Relaxed structures: Fm-3m Pt(111) on Pm-3m TaIr3(111)

4 cells of Pt(111) on 1 of TaIr3(111), with [01-1] along [10-1]; the film is strained by −1.3% and −1.3% in the plane and +1.9% along its normal. The learned potential PET-MAD placed the film on the substrate, for up to three pairs of terminations. DFT then relaxed up to 6 Å on each side of the interface, with the rest of the substrate held and the rest of the film rigid, and the same atoms of each slab alone.

The strained slab of Fm-3m Pt(111) alone (Pt24), relaxed in r2SCAN+rVV10:
24
Lattice="5.4956 0 0 -2.7478 4.7594 0 0 0 25.6" pbc="T T F"
Pt 1.533 0.711 7.04
Pt 4.281 0.712 7.04
Pt 0.159 3.091 7.04
Pt 2.907 3.091 7.04
Pt 0.119 1.527 9.366
Pt 2.867 1.527 9.366
Pt -1.255 3.907 9.366
Pt 1.493 3.907 9.366
Pt -1.334 2.366 11.661
Pt 1.414 2.366 11.661
Pt -2.708 4.746 11.661
Pt 0.04 4.746 11.661
Pt 1.391 0.794 13.944
Pt 4.139 0.794 13.944
Pt 0.017 3.173 13.944
Pt 2.765 3.173 13.944
Pt 0.018 1.587 16.238
Pt 2.766 1.587 16.238
Pt -1.356 3.967 16.238
Pt 1.392 3.967 16.238
Pt 0.015 0.002 18.571
Pt 2.763 0.002 18.571
Pt -1.359 2.382 18.571
Pt 1.389 2.382 18.571
